Relaxed surfaces of Sr2IrSi (R3m)

Miller indices refer to the conventional cell with roughly a = 4.2 Å, c = 25.0 Å. A slab's termination, or an adsorbate's site, needn't be the most stable one. Unless it was free, the lattice is the bulk crystal's, which may come from another functional.

A (0001) slab (1 Ir, 1 Si and 2 Sr atoms), relaxed in RPBE:
4
Lattice="4.1569 0 0 -2.0784 3.6 0 0 0 19.8063" pbc="T T F"
Sr 0 0 7.774
Ir 2.078 1.2 9.904
Si 0 2.4 9.9
Sr 0 0 12.033

A (0001) slab with H added as an adsorbate (1 H, 3 Ir, 3 Si and 6 Sr atoms), relaxed in RPBE with the first 9 atoms held:
13
Lattice="0 7.1999 0 -6.2353 3.6 0 0 0 19.8063" pbc="T T F"
Sr 0 0 6.524
Sr -2.078 3.6 6.524
Sr -4.157 7.2 6.524
Ir -2.078 1.2 8.654
Si -4.157 2.4 8.65
Si 0 2.4 8.65
Ir -4.157 4.8 8.654
Ir 0 4.8 8.654
Si -2.078 6 8.65
Sr -2.078 3.721 10.85
Sr -4.052 7.139 10.85
Sr -0.105 7.139 10.85
H -2.076 5.998 12

A (0001) slab with H added as an adsorbate (1 H, 3 Ir, 3 Si and 6 Sr atoms), relaxed in RPBE with the first 9 atoms held:
13
Lattice="0 7.1999 0 -6.2353 3.6 0 0 0 19.8063" pbc="T T F"
Sr 0 0 6.524
Sr -2.078 3.6 6.524
Sr -4.157 7.2 6.524
Ir -2.078 1.2 8.654
Si -4.157 2.4 8.65
Si 0 2.4 8.65
Ir -4.157 4.8 8.654
Ir 0 4.8 8.654
Si -2.078 6 8.65
Sr -6.117 3.668 10.851
Sr -2.197 3.668 10.851
Sr -4.157 7.063 10.851
H -4.157 4.8 12.086

A (0001) slab with CO added as an adsorbate (1 C, 3 Ir, 1 O, 3 Si and 6 Sr atoms), relaxed in RPBE with the first 9 atoms held:
14
Lattice="0 7.1999 0 -6.2353 3.6 0 0 0 19.8063" pbc="T T F"
Sr 0 0 6.524
Sr -2.078 3.6 6.524
Sr -4.157 7.2 6.524
Ir -2.078 1.2 8.654
Si -4.157 2.4 8.65
Si 0 2.4 8.65
Ir -4.157 4.8 8.654
Ir 0 4.8 8.654
Si -2.078 6 8.65
Sr -6.183 3.63 10.847
Sr -2.105 3.604 10.84
Sr -4.167 7.175 10.84
C -4.28 4.729 12.268
O -3.263 5.314 12.659

A (0001) slab with CO added as an adsorbate (1 C, 3 Ir, 1 O, 3 Si and 6 Sr atoms), relaxed in RPBE with the first 9 atoms held:
14
Lattice="0 7.1999 0 -6.2353 3.6 0 0 0 19.8063" pbc="T T F"
Sr 0 0 6.524
Sr -2.078 3.6 6.524
Sr -4.157 7.2 6.524
Ir -2.078 1.2 8.654
Si -4.157 2.4 8.65
Si 0 2.4 8.65
Ir -4.157 4.8 8.654
Ir 0 4.8 8.654
Si -2.078 6 8.65
Sr 0 0.047 10.844
Sr -2.047 3.571 10.829
Sr -4.188 7.17 10.829
C -0.001 2.217 12.382
O -6.234 6.972 12.791

A (0001) slab with CO added as an adsorbate (1 C, 3 Ir, 1 O, 3 Si and 6 Sr atoms), relaxed in RPBE with the first 9 atoms held:
14
Lattice="0 7.1999 0 -6.2353 3.6 0 0 0 19.8063" pbc="T T F"
Sr 0 0 6.524
Sr -2.078 3.6 6.524
Sr -4.157 7.2 6.524
Ir -2.078 1.2 8.654
Si -4.157 2.4 8.65
Si 0 2.4 8.65
Ir -4.157 4.8 8.654
Ir 0 4.8 8.654
Si -2.078 6 8.65
Sr 0 0 10.788
Sr -2.078 3.6 10.786
Sr -4.157 7.2 10.786
C 0 0 13.597
O 0 0 14.754
